Computed properties of Sr3Ca3HfO8 (C2/m)

Sr3Ca3HfO8 was derived from Sr6HfO8 (Fm-3m; itself a constructed crystal) by replacing 50% of the Sr by Ca in an ordered pattern.

How was it computed?
We optimised the atoms and lattice with plane-wave r2SCAN in VASP, keeping the symmetry. We then ran the hybrid HSE06 (Quantum ESPRESSO) on the result. For comparison we relaxed it with PBEsol (VASP).

Computing times, on virtual CPUs of a shared Intel Xeon server
Method | k-points | One run
r2SCAN (VASP) | 4×4×4 | not given
PBEsol (VASP) | 4×4×4 | not given
mBJ (VASP) | 4×4×4 | not given
TASK (VASP) | 4×4×4 | not given
HSE06 (Quantum ESPRESSO) | 2×2×2 | 11 min on 16 CPUs
DD-RSH-CAM (VASP) | 2×2×2 | not given
One run is the wall time to compute the 15-atom cell from scratch, at fixed geometry with those k-points, plus any analysis of its bands, orbitals and charges, which differs between methods. One run of DD-RSH-CAM (VASP) leaves out the run for its permittivity.

What does the calculation predict?
Band gap (eV): r2SCAN gives 4.39, HSE06 gives 5.36, PBEsol gives 3.78
Formation energy (eV/atom): r2SCAN gives −3.284, PBEsol gives −3.094
Volume per atom (Å³): r2SCAN gives 16.00, PBEsol gives 15.71
Mean static permittivity: PBEsol gives 17.1
Bulk modulus (GPa): r2SCAN gives 101, PBEsol gives 100

In r2SCAN the valence edge is mainly O p; the conduction edge is mainly Sr d and Ca d. The hybrid DD-RSH-CAM in the program VASP disagrees on the band gap, giving 6.94 eV.

What is known of its stability?
At 0 K, PBEsol finds no imaginary vibration at the zone centre. Its r2SCAN energy of mixing from Sr6HfO8 and Ca6HfO8 in the Fm-3m structure is +30 meV/atom.

Where are the atoms?
The crystal is monoclinic (C2/m). Its primitive cell in POSCAR format:
Sr3Ca3HfO8
1.0
-0.0517 4.9311 4.9405
4.8758 0 4.8889
4.9275 4.9311 -0.0516
O Ca Sr Hf
8 3 3 1
Direct
0.2445 0.2555 0.2445
0.7555 0.7445 0.7555
0.7926 0.2169 0.2074
0.2074 0.7831 0.7926
0.2136 0.7864 0.2136
0.7864 0.2136 0.7864
0.211 0.2192 0.789
0.789 0.7808 0.211
0.5 0 0
0 0.5 0.5
0 0.5 0
0.5 0 0.5
0.5 0.5 0
0 0 0.5
0 0 0